Relaxed surfaces of CsAu2Zn (R-3m)

Miller indices refer to the conventional cell with roughly a = 4.6 Å, c = 19.9 Å. A slab's termination, or an adsorbate's site, needn't be the most stable one. Unless it was free, the lattice is the bulk crystal's, which may come from another functional.

A (0001) slab (4 Au, 2 Cs and 2 Zn atoms), relaxed in r2SCAN with the first 4 atoms held:
8
Lattice="4.6176 0 0 -2.3088 3.999 0 0 0 26.3487" pbc="T T F"
Cs 0 0 11.737
Au 0 2.666 14.611
Zn 2.309 1.333 14.948
Au 0 0 15.285
Au 0 0 8.349
Zn 0 2.666 8.414
Au 2.309 1.333 8.606
Cs 0 2.666 17.952

A (10-14) slab (10 Au, 5 Cs and 5 Zn atoms), relaxed in r2SCAN:
20
Lattice="4.6176 0 0 0 8.3464 0 0 0 30.3071" pbc="T T F"
Au 0 3.561 8.613
Cs 2.309 0.542 8.669
Zn 2.309 4.661 9.22
Au 0 6.068 9.778
Au 2.309 6.299 11.274
Cs 0 3.248 12.085
Zn 0 7.424 12.068
Au 2.309 0.157 12.888
Au 0 0.552 14.302
Zn 2.309 1.619 15.154
Cs 2.309 5.792 15.154
Au 0 2.685 16.006
Au 2.309 3.08 17.42
Zn 0 4.16 18.24
Cs 0 8.336 18.222
Au 2.309 5.284 19.033
Au 0 5.516 20.529
Zn 2.309 6.922 21.087
Cs 2.309 2.695 21.638
Au 0 8.022 21.694

A (10-17) slab (28 Au, 14 Cs and 14 Zn atoms), relaxed in r2SCAN:
56
Lattice="9.2352 0 0 -2.3088 11.3269 0 0 0 32.2493" pbc="T T F"
Cs 6.95 10.626 8.051
Au 0.008 5.888 9.32
Au 4.602 5.933 9.32
Zn 2.301 7.18 9.556
Zn 6.927 7.12 9.652
Au 4.653 8.625 9.83
Au -0.035 8.585 9.855
Cs 2.362 3.174 10.278
Cs 6.867 3.172 10.29
Au 2.307 9.409 10.977
Au 6.925 9.229 11.289
Zn -0.004 10.611 11.572
Zn 4.62 10.623 11.564
Au -0.002 0.58 11.925
Au 4.619 0.532 12.139
Cs 0.037 6.566 12.779
Cs 4.57 6.608 12.777
Au 2.275 1.336 13.276
Au 6.959 1.337 13.289
Zn -0.002 2.571 13.813
Zn 4.619 2.573 13.836
Au 2.301 3.822 14.4
Au 6.933 3.85 14.36
Cs 2.306 9.878 14.992
Cs 6.931 9.955 14.977
Au 4.621 4.581 15.627
Au -0.004 4.568 15.665
Zn 2.313 5.856 16.142
Zn 6.922 5.877 16.107
Au 0.004 7.165 16.584
Au 4.614 7.152 16.622
Cs 2.304 1.778 17.272
Cs 6.929 1.855 17.257
Au 6.934 7.911 17.849
Au 2.302 7.883 17.889
Zn 0.002 9.162 18.436
Zn 4.616 9.16 18.413
Au 2.276 10.397 18.961
Au 6.96 10.397 18.973
Cs 4.665 5.125 19.473
Cs -0.037 5.167 19.47
Au 4.616 11.201 20.111
Au 0.002 11.153 20.325
Zn 0.004 1.122 20.677
Zn 4.615 1.11 20.685
Au 2.31 2.504 20.96
Au 6.928 2.324 21.272
Cs 2.369 8.561 21.959
Cs 6.873 8.559 21.971
Au 0.035 3.148 22.394
Au 4.583 3.108 22.419
Zn 2.308 4.613 22.597
Zn 6.935 4.553 22.693
Au -0.008 5.845 22.929
Au 4.633 5.801 22.929
Cs 2.285 1.107 24.198
